Relaxed structures from a DFT study of a free-standing (100) film of 8 cation layers cut from tetragonal (P42/nmc) HfO2; indexed on a 3.6 × 3.6 × 5.2 Å cell, with 1 × (O replaced by 2 F) on each face per 37 Å² cell

They can include metastable forms, forms that only their symmetry keeps from distorting, and reference structures, such as a clean host or a free molecule. Many lattices were held, and may come from another functional. Learned potentials proposed many of the starting structures, and made any amorphous part.

A film (4 F, 16 Hf and 30 O atoms), relaxed in r2SCAN+rVV10:
50
Lattice="5.1571 0 0 0 7.1306 0 0 0 30.1" pbc="T T F"
F 2.004 7.055 6.991
F 0.587 4.77 8.521
Hf 2.287 0.292 8.841
O 3.51 1.946 8.818
O 0.999 1.937 8.918
O 3.151 5.41 8.968
Hf 2.206 3.575 9.15
O 0.821 6.95 10.247
Hf 4.68 5.395 10.359
Hf 4.878 1.771 10.498
O 3.48 0.156 10.62
O 3.525 3.537 10.724
O 0.925 3.766 10.767
O 1.345 1.68 12.184
O 4.219 5.571 12.329
O 3.92 1.784 12.505
Hf 2.401 3.459 12.498
Hf 2.587 7.109 12.534
O 1.649 5.346 12.706
O 1.09 0.109 14.205
Hf 5.078 1.771 14.167
O 1.051 3.445 14.223
O 3.612 3.71 14.154
Hf 0.025 5.333 14.168
O 3.695 7.081 14.279
O 1.542 5.393 15.882
O 4.141 1.937 15.967
Hf 2.594 7.102 15.989
O 1.593 1.722 16.138
Hf 2.629 3.584 16.07
O 4.136 5.25 16.052
O 1.013 3.62 17.505
O 3.755 0.042 17.663
Hf 0.094 1.811 17.739
Hf 0.021 5.344 17.816
O 3.703 3.554 17.947
O 1.157 7.08 17.893
O 1.629 1.933 19.402
Hf 2.608 7.119 19.437
O 1.688 5.161 19.477
O 4.185 1.51 19.702
O 4.224 5.676 19.749
Hf 2.91 3.523 19.844
O 1.398 0.001 21.124
Hf 0.388 1.85 21.227
O 4.351 3.578 21.197
Hf 0.474 5.192 21.299
O 1.644 3.492 21.517
F 4.401 1.076 22.553
F 0.073 5.567 23.109

A film (4 F, 16 Hf and 30 O atoms), relaxed in r2SCAN+rVV10:
50
Lattice="5.1571 0 0 0 7.1306 0 0 0 30.2" pbc="T T F"
F 2.655 3.778 6.999
O 3.651 1.605 8.733
O 1.137 1.594 8.756
Hf 2.368 3.243 8.809
O 1.597 5.242 9.11
F 4.147 5.967 9.061
Hf 2.349 0.019 9.24
O 3.765 3.626 10.323
Hf 4.9 1.714 10.37
O 1.179 3.263 10.656
Hf 0.151 5.096 10.66
O 0.862 7.109 10.796
O 3.336 0.423 10.909
Hf 2.717 3.444 12.323
O 3.99 5.369 12.283
O 4.426 2.225 12.392
O 1.39 5.118 12.381
Hf 2.39 6.938 12.611
O 1.794 1.759 12.871
O 3.619 0.031 14.196
Hf 0.073 1.707 14.218
O 3.318 3.841 14.21
Hf 4.966 5.239 14.194
O 0.976 6.954 14.176
O 0.792 3.566 14.566
O 1.496 1.643 15.993
O 4.044 1.867 15.978
O 4.125 5.418 16.03
Hf 2.462 3.57 16.105
Hf 2.641 7.081 16.075
O 1.538 5.422 16.197
O 0.904 3.517 17.597
Hf 0.017 1.729 17.681
Hf 0.003 5.331 17.833
O 3.667 7.127 17.815
O 3.531 3.761 17.893
O 1.092 0.007 17.997
O 4.228 1.823 19.487
O 1.672 1.884 19.561
O 1.588 5.204 19.559
Hf 2.578 7.085 19.653
O 4.131 5.536 19.81
Hf 2.865 3.571 19.867
Hf 0.27 1.833 21.094
O 1.125 7.104 21.2
O 4.155 3.492 21.404
Hf 0.301 5.15 21.382
F 3.697 0.542 21.47
O 1.48 3.487 21.503
F 5.083 5.587 23.201

A film (4 F, 16 Hf and 30 O atoms), relaxed in r2SCAN+rVV10:
50
Lattice="5.1571 0 0 0 7.1306 0 0 0 30.7" pbc="T T F"
F 2.201 6.59 7.001
F 2.359 3.746 7.148
O 3.924 1.436 8.668
Hf 2.62 6.971 8.786
O 1.454 1.626 8.866
Hf 2.772 3.151 8.897
O 3.579 5.145 9.192
O 0.943 6.519 9.862
Hf 0.093 1.4 10.294
O 1.353 3.708 10.451
O 3.979 3.062 10.716
Hf 4.909 5.11 10.751
O 3.834 7.098 10.985
O 1.453 1.385 11.82
Hf 2.37 3.32 12.248
O 1.147 5.56 12.442
O 3.71 4.965 12.505
Hf 2.638 7.05 12.68
O 3.551 1.859 13.132
O 0.953 3.288 13.693
Hf 0.066 5.236 14.181
O 1.214 0.281 14.368
O 3.812 6.79 14.418
Hf 4.939 1.828 14.598
O 4.038 3.78 15.059
O 1.459 5.176 15.64
Hf 2.361 7.128 16.1
O 3.795 1.542 16.33
O 1.235 2.166 16.279
Hf 2.644 3.721 16.518
O 3.532 5.668 17.006
O 0.973 7.097 17.566
Hf 0.061 1.906 18.018
O 1.131 3.989 18.193
O 3.726 3.396 18.256
Hf 4.949 5.637 18.45
O 4.034 0.441 18.88
O 1.257 1.858 19.714
Hf 2.332 3.845 19.948
O 1.401 5.894 19.981
O 3.932 5.247 20.247
Hf 2.673 0.426 20.405
O 3.522 2.438 20.839
O 1.002 3.812 21.507
O 4.033 0.2 21.833
Hf 0.194 5.805 21.801
Hf 0.043 1.985 21.912
O 1.346 0.388 22.029
F 4.933 5.209 23.549
F 4.786 2.365 23.699
